Relaxed point defects in Pd7B3 (P63mc)

Each is one defect in a periodic cell, named by the atoms that it adds and removes. Nearby atoms may have rearranged, and its site needn't be the most stable one. Unless it was free, the lattice is the bulk crystal's, which may come from another functional.

One interstitial C atom (B24CPd56), relaxed in PBEsol with the lattice free:
81
Lattice="-3.799 6.5596 -4.8552 -11.4324 -6.5972 -0.0219 15.2812 26.3229 0.0447" pbc="T T T"
Pd -12.815 2.955 -4.798
Pd -10.072 2.979 -4.803
Pd -7.582 7.137 -4.764
Pd -6.196 9.541 -4.765
Pd -8.965 9.575 -4.777
Pd -3.806 13.727 -4.779
Pd -5.15 16.129 -4.773
Pd -2.386 16.086 -4.768
Pd 0.207 20.329 -4.799
Pd -1.213 22.863 -4.82
Pd 3.856 26.896 -4.752
Pd 1.487 22.719 -4.73
C -1.752 20.855 -4.626
Pd -1.398 12.323 -4.059
Pd -2.363 18.845 -4.057
Pd 7.57 27.941 -4.05
Pd -10.011 5.705 -4.008
Pd -5.19 5.768 -4.029
Pd -3.784 8.198 -4.044
Pd -6.167 12.318 -4.049
Pd -0.006 14.768 -3.972
Pd 2.459 18.918 -4.007
Pd 3.871 21.349 -4.036
Pd 1.479 25.495 -4.039
Pd 6.247 25.481 -4.024
B -9.796 1.221 -3.572
B -5.939 7.795 -3.554
B -1.649 7.811 -3.562
B -0.018 10.649 -3.555
B -2.173 14.338 -3.555
B 2.172 14.394 -3.623
B 3.86 17.247 -3.533
B 1.751 20.982 -3.483
B 5.994 20.975 -3.538
B 7.668 23.815 -3.531
B 11.566 30.448 -3.474
B 9.753 27.802 -3.148
Pd -0.001 8.755 -2.454
Pd 3.828 15.332 -2.462
Pd -11.397 -0.617 -2.369
Pd -3.728 2.225 -2.409
Pd -9.01 3.523 -2.373
Pd -6.262 3.474 -2.352
Pd 7.649 21.923 -2.435
Pd -12.782 -2.987 -2.349
Pd -7.592 5.899 -2.349
Pd -2.41 10.148 -2.34
Pd -5.173 10.152 -2.346
Pd -3.772 12.536 -2.345
Pd 1.375 16.732 -2.342
Pd -1.394 16.772 -2.346
Pd 0.038 19.147 -2.311
Pd 5.245 23.314 -2.326
Pd 1.429 13.945 -1.66
Pd -9.02 0.789 -1.639
Pd -3.802 4.955 -1.605
Pd -5.184 7.376 -1.636
Pd -2.376 7.378 -1.628
Pd 0.005 11.501 -1.625
Pd -1.413 13.95 -1.624
Pd 3.863 18.121 -1.622
Pd 2.464 20.531 -1.572
Pd 5.27 20.548 -1.604
Pd 7.657 24.691 -1.596
Pd -6.223 0.777 -1.418
B -9.768 -1.275 -1.152
B 2.155 11.824 -1.167
B -0.059 15.637 -1.191
B -11.413 -4.113 -1.142
B -7.682 2.477 -1.07
B -5.947 5.327 -1.094
B -1.624 5.354 -1.123
B -3.803 9.049 -1.129
B -2.138 11.887 -1.115
B 1.709 18.449 -1.079
B 6.007 18.492 -1.113
B 9.835 25.065 -1.058
Pd 0.012 4.387 -0.022
Pd 3.82 10.978 -0.007
Pd 7.666 17.552 -0.001
Pd 11.476 24.093 0.005
